Relaxed structures: CrAlSe3

In CrAlSe3, a fraction x of the Al atoms was replaced by In. Every composition used one cell of 10 atoms with 2 of these sites, and the atoms and the lattice relaxed.

CrAlSe3 (Cmc21), spin-polarized, relaxed in rev-vdW-DF2 (VASP):
{"group": "Cmc2_1", "cell": {"a": 3.777, "b": 19.188, "c": 6.147}, "sites": [["Al", "4a", 0, 0.1205, 0.9987], ["Cr", "4a", 0, 0.3292, 0.9304], ["Se", "4a", 0, 0.1066, 0.6155], ["Se", "4a", 0, 0.2284, 0.205], ["Se", "4a", 0, 0.4353, 0.6686]]}

Cr2AlInSe6 (Cm), spin-polarized, relaxed in rev-vdW-DF2 (VASP):
{"group": "Cm", "cell": {"a": 18.964, "b": 3.847, "c": 6.304, "beta": 91.37}, "sites": [["Al", "2a", 0.1215, 0, 0.9945], ["Cr", "2a", 0.1699, 0.5, 0.5609], ["Cr", "2a", 0.3275, 0, 0.08], ["In", "2a", 0.3803, 0.5, 0.5243], ["Se", "2a", 0.0661, 0.5, 0.8236], ["Se", "2a", 0.1062, 0, 0.372], ["Se", "2a", 0.2286, 0, 0.7852], ["Se", "2a", 0.2648, 0.5, 0.2787], ["Se", "2a", 0.3957, 0.5, 0.9241], ["Se", "2a", 0.4395, 0, 0.3202]]}

CrInSe3 (Cmc21), spin-polarized, relaxed in rev-vdW-DF2 (VASP):
{"group": "Cmc2_1", "cell": {"a": 3.912, "b": 18.691, "c": 6.461}, "sites": [["Cr", "4a", 0, 0.3277, 0.9291], ["In", "4a", 0, 0.1209, 0.9819], ["Se", "4a", 0, 0.1039, 0.5875], ["Se", "4a", 0, 0.2361, 0.231], ["Se", "4a", 0, 0.4374, 0.6887]]}
